Relaxed surfaces of YNiSn3 (Cmmm)

Miller indices refer to the conventional cell with roughly a = 4.4 Å, b = 23.5 Å, c = 4.3 Å. A slab's termination, or an adsorbate's site, needn't be the most stable one. Unless it was free, the lattice is the bulk crystal's, which may come from another functional.

A (110) slab (6 Ni, 18 Sn and 6 Y atoms), relaxed in r2SCAN with the first 12 atoms held:
30
Lattice="4.3903 0 0 0 12.028 0 0 0 27.8675" pbc="T T F"
Sn 0 2.633 11.488
Sn 0 11.855 12.015
Ni 2.195 10.666 12.238
Sn 2.195 8.289 12.685
Y 0 5.553 13.199
Sn 2.195 3.053 13.668
Sn 2.195 0.227 14.199
Y 0 9.755 14.669
Sn 2.195 7.019 15.183
Ni 2.195 4.642 15.629
Sn 0 3.453 15.853
Sn 0 0.647 16.38
Sn 0 9.951 7.346
Sn 2.195 7.125 8.051
Ni 2.195 9.557 8.326
Y 0 4.751 9.11
Sn 2.195 2.372 9.153
Sn 2.195 11.529 9.755
Y 0 8.879 10.382
Sn 2.195 6.268 10.782
Ni 2.195 3.885 11.32
Ni 2.195 11.423 16.548
Sn 2.195 9.04 17.085
Y 0 6.429 17.486
Sn 2.195 3.778 18.112
Sn 2.195 0.908 18.715
Y 0 10.557 18.757
Ni 2.195 5.751 19.541
Sn 2.195 8.183 19.817
Sn 0 5.356 20.521

A (131) slab (8 Ni, 24 Sn and 8 Y atoms), relaxed in r2SCAN with the first 20 atoms held:
40
Lattice="6.245 0 0 1.5072 12.7152 0 0 0 25.0676" pbc="T T F"
Sn 3.231 6.213 10.557
Sn 6.353 6.203 10.553
Ni 4.774 10.567 10.602
Sn 1.687 2.264 10.672
Y 4.81 3.263 11.067
Y 1.651 11.817 11.098
Sn 3.267 0.1 11.493
Ni 1.687 4.513 11.562
Sn 3.231 8.867 11.608
Sn 6.353 8.877 11.612
Sn 3.267 5.053 13.456
Sn 6.389 5.063 13.459
Ni 1.687 9.417 13.505
Sn 4.846 1.114 13.574
Y 1.723 2.113 13.97
Y 4.81 10.667 14
Sn 1.687 11.666 14.396
Ni 4.846 3.363 14.465
Sn 3.267 7.727 14.515
Sn 6.389 7.717 14.511
Sn 6.382 7.228 7.625
Sn 3.138 7.261 7.745
Sn 4.405 3.198 7.846
Sn 0.353 1.465 8.183
Y 3.431 0.235 8.411
Y 1.566 4.418 8.379
Ni 1.597 11.806 8.358
Sn 6.255 9.975 8.547
Sn 3.304 10.074 8.539
Ni 4.794 5.514 8.65
Ni 4.826 8.416 16.418
Sn 6.316 3.856 16.528
Sn 3.364 3.955 16.521
Y 4.681 0.98 16.657
Ni 1.778 2.124 16.709
Y 1.809 9.512 16.688
Sn 3.021 12.465 16.885
Sn 5.214 10.732 17.222
Sn 6.481 6.669 17.323
Sn 3.237 6.702 17.443

A (111) slab (8 Ni, 24 Sn and 8 Y atoms), relaxed in r2SCAN with the first 14 atoms held:
40
Lattice="6.245 0 0 -1.5792 11.9239 0 0 0 26.9911" pbc="T T F"
Sn 0.072 9.486 11.761
Sn 3.195 9.476 11.76
Sn 1.651 0.393 12.135
Sn 4.774 0.404 12.136
Sn 4.774 5.685 12.834
Y 1.651 6.75 12.974
Ni 4.774 8.083 13.15
Ni 0.108 1.388 13.841
Y 3.231 2.721 14.017
Sn 0.108 3.786 14.157
Sn 0.108 9.067 14.855
Sn 3.231 9.078 14.856
Sn 0.108 11.919 15.232
Sn 3.231 11.909 15.23
Sn -0.382 4.859 7.987
Ni 0.142 2.501 8.227
Y 2.966 3.496 8.249
Sn 0.001 9.765 8.664
Sn 3.258 9.872 8.764
Sn 4.649 0.855 8.854
Sn 1.656 0.713 8.968
Sn 1.68 6.117 9.456
Y 4.77 7.136 9.975
Ni 1.634 8.454 10.097
Ni 3.203 1.831 10.808
Y -0.044 3.103 10.894
Sn 2.96 4.234 11.26
Sn 1.922 5.237 15.731
Y 4.926 6.368 16.097
Ni 1.678 7.64 16.183
Ni 3.248 1.017 16.894
Y 0.112 2.335 17.016
Sn 3.202 3.354 17.535
Sn 3.226 8.758 18.023
Sn 0.233 8.616 18.137
Sn 0.044 11.523 18.227
Sn 3.302 11.63 18.327
Y 1.915 5.975 18.742
Ni 4.74 6.97 18.764
Sn 5.263 4.612 19.004

A (100) slab (10 Ni, 30 Sn and 10 Y atoms), relaxed in r2SCAN with the first 10 atoms held:
50
Lattice="4.3903 0 0 0 23.6425 0 0 0 24.1825" pbc="T T F"
Sn 2.195 1.438 12.091
Y 0 3.982 12.091
Sn 2.195 6.765 12.091
Ni 2.195 9.184 12.091
Sn 0 10.394 12.091
Sn 0 13.249 12.091
Ni 2.195 14.458 12.091
Sn 2.195 16.877 12.091
Y 0 19.661 12.091
Sn 2.195 22.204 12.091
Sn 0 9.37 7.108
Sn 0 14.272 7.108
Sn 2.195 6.421 7.294
Sn 2.195 17.222 7.294
Sn 2.195 1.503 7.509
Sn 2.195 22.14 7.509
Y 0 3.921 7.896
Y 0 19.721 7.896
Ni 2.195 8.77 7.972
Ni 2.195 14.873 7.972
Sn 0 1.401 9.775
Sn 2.195 5.114 9.848
Sn 2.195 10.376 9.788
Sn 2.195 13.267 9.788
Sn 2.195 18.528 9.848
Sn 0 22.242 9.775
Ni 2.195 2.668 9.913
Y 0 7.737 9.896
Y 0 15.906 9.896
Ni 2.195 20.974 9.913
Ni 2.195 2.668 14.27
Sn 2.195 5.114 14.335
Y 0 7.737 14.287
Y 0 15.906 14.287
Sn 2.195 18.528 14.335
Ni 2.195 20.974 14.27
Sn 0 1.401 14.408
Sn 2.195 10.376 14.394
Sn 2.195 13.267 14.394
Sn 0 22.242 14.408
Ni 2.195 8.77 16.211
Ni 2.195 14.873 16.211
Y 0 3.921 16.286
Y 0 19.721 16.286
Sn 2.195 1.503 16.674
Sn 2.195 22.14 16.674
Sn 2.195 6.421 16.889
Sn 2.195 17.222 16.889
Sn 0 9.37 17.075
Sn 0 14.272 17.075

A (101) slab (14 Ni, 42 Sn and 14 Y atoms), relaxed in r2SCAN with the first 30 atoms held:
70
Lattice="6.245 0 0 0 23.6425 0 0 0 24.6668" pbc="T T F"
Sn 1.543 1.438 10.772
Sn 4.666 1.428 10.772
Sn 1.543 6.765 10.772
Y 4.666 7.84 10.772
Ni 1.543 9.184 10.772
Ni 1.543 14.458 10.772
Y 4.666 15.803 10.772
Sn 1.543 16.877 10.772
Sn 1.543 22.204 10.772
Sn 4.666 22.215 10.772
Ni 6.209 2.637 12.333
Y 3.086 3.982 12.333
Sn 6.209 5.056 12.333
Sn 3.086 10.394 12.333
Sn 6.209 10.383 12.333
Sn 3.086 13.249 12.333
Sn 6.209 13.259 12.333
Sn 6.209 18.586 12.333
Y 3.086 19.661 12.333
Ni 6.209 21.005 12.333
Sn 1.507 1.428 13.895
Sn 4.63 1.438 13.895
Sn 4.63 6.765 13.895
Y 1.507 7.84 13.895
Ni 4.63 9.184 13.895
Ni 4.63 14.458 13.895
Y 1.507 15.803 13.895
Sn 4.63 16.877 13.895
Sn 1.507 22.215 13.895
Sn 4.63 22.204 13.895
Sn 5.126 6.475 7.645
Sn 5.126 17.168 7.645
Sn 1.472 1.484 7.677
Sn 4.699 1.487 7.662
Sn 1.472 22.158 7.677
Sn 4.699 22.156 7.662
Y 1.763 7.83 7.963
Y 1.763 15.813 7.963
Ni 4.606 8.785 8.146
Ni 4.606 14.858 8.146
Sn 3.053 5.07 8.948
Sn 3.053 18.573 8.948
Sn 0.051 10.372 9.036
Sn 0.051 13.27 9.036
Sn 3.09 10.419 9.137
Sn 3.09 13.224 9.137
Ni 3.094 2.665 9.268
Y 6.189 3.963 9.335
Y 6.189 19.679 9.335
Ni 3.094 20.978 9.268
Y 6.229 3.963 15.332
Y 6.229 19.679 15.332
Ni 3.079 2.665 15.399
Ni 3.079 20.978 15.399
Sn 3.083 10.419 15.53
Sn 3.083 13.224 15.53
Sn 6.122 10.372 15.63
Sn 6.122 13.27 15.63
Sn 3.12 5.07 15.719
Sn 3.12 18.573 15.719
Ni 1.567 8.785 16.521
Ni 1.567 14.858 16.521
Y 4.41 7.83 16.704
Y 4.41 15.813 16.704
Sn 1.474 1.487 17.005
Sn 4.701 1.484 16.99
Sn 1.047 6.475 17.022
Sn 1.047 17.168 17.022
Sn 1.474 22.156 17.005
Sn 4.701 22.158 16.99
